Relaxed structures from a DFT study of gaseous Rh(iPr-amd)(CO); name: carbonyl(N,N'-diisopropylacetamidinato)rhodium

They can include metastable forms and fragments. An ion may have rearranged or come apart. Learned potentials proposed many of the starting structures.

The neutral form of Rh(iPr-amd)(CO) (9 C, 17 H, 2 N, 1 O and 1 Rh atoms, singlet), relaxed in ωB97X-D3(BJ):
30
pbc="F F F"
Rh -0.866 -0.772 1.467
C -2.221 1.585 -0.863
C -1.066 2.041 0.032
C -1.55 2.918 1.185
N -0.311 0.913 0.55
C 0.685 0.312 -0.104
C 1.36 0.896 -1.316
N 0.961 -0.853 0.46
C 1.795 -1.88 -0.14
C 2.24 -2.844 0.957
C 1.048 -2.612 -1.26
H -1.856 0.969 -1.7
H -2.933 0.975 -0.286
H -2.763 2.45 -1.278
H -0.374 2.646 -0.58
H -0.701 3.241 1.806
H -2.251 2.367 1.828
H -2.07 3.811 0.803
H 0.676 0.879 -2.178
H 2.264 0.334 -1.578
H 1.64 1.943 -1.129
H 2.702 -1.413 -0.566
H 2.902 -3.628 0.556
H 1.362 -3.337 1.408
H 2.772 -2.305 1.755
H 1.662 -3.419 -1.691
H 0.77 -1.92 -2.07
H 0.12 -3.055 -0.864
C -2.489 -0.284 2.19
O -3.511 0.041 2.606

The cation of Rh(iPr-amd)(CO) (9 C, 17 H, 2 N, 1 O and 1 Rh atoms, charge +1, doublet), relaxed in ωB97X-D3(BJ):
30
pbc="F F F"
Rh -0.983 -0.815 1.252
C -2.631 1.822 -0.654
C -1.223 1.99 -0.088
C -1.183 2.83 1.188
N -0.622 0.679 0.161
C 0.55 0.199 -0.371
C 1.406 0.933 -1.35
N 0.725 -0.985 0.149
C 1.814 -1.925 -0.12
C 1.986 -2.819 1.103
C 1.498 -2.72 -1.389
H -2.625 1.2 -1.561
H -3.305 1.359 0.082
H -3.045 2.808 -0.911
H -0.595 2.477 -0.851
H -0.157 2.931 1.57
H -1.804 2.379 1.977
H -1.578 3.835 0.983
H 0.846 1.113 -2.28
H 2.306 0.355 -1.591
H 1.709 1.907 -0.939
H 2.738 -1.342 -0.273
H 2.818 -3.521 0.951
H 1.074 -3.417 1.274
H 2.198 -2.225 2.004
H 2.309 -3.433 -1.597
H 1.389 -2.06 -2.263
H 0.562 -3.287 -1.265
C -2.613 -0.286 2.138
O -3.564 0.017 2.669

The anion of Rh(iPr-amd)(CO) (9 C, 17 H, 2 N, 1 O and 1 Rh atoms, charge -1, doublet), relaxed in ωB97X-D3(BJ):
30
pbc="F F F"
Rh -0.292 -0.81 1.895
C -2.491 1.557 -0.354
C -1.173 2.073 0.242
C -1.433 2.846 1.537
N -0.283 0.979 0.539
C 0.47 0.351 -0.34
C 0.682 0.818 -1.771
N 1.039 -0.751 0.141
C 1.768 -1.689 -0.679
C 2.839 -2.363 0.182
C 0.825 -2.741 -1.283
H -2.313 1.049 -1.316
H -2.928 0.818 0.337
H -3.217 2.373 -0.519
H -0.718 2.782 -0.483
H -0.486 3.231 1.947
H -1.866 2.166 2.288
H -2.124 3.692 1.373
H 0.244 0.098 -2.48
H 1.757 0.892 -1.995
H 0.222 1.799 -1.951
H 2.287 -1.175 -1.514
H 3.411 -3.115 -0.391
H 2.357 -2.859 1.041
H 3.537 -1.611 0.583
H 1.374 -3.494 -1.877
H 0.072 -2.266 -1.933
H 0.282 -3.248 -0.469
C -1.502 -0.77 3.22
O -2.341 -0.632 4.031
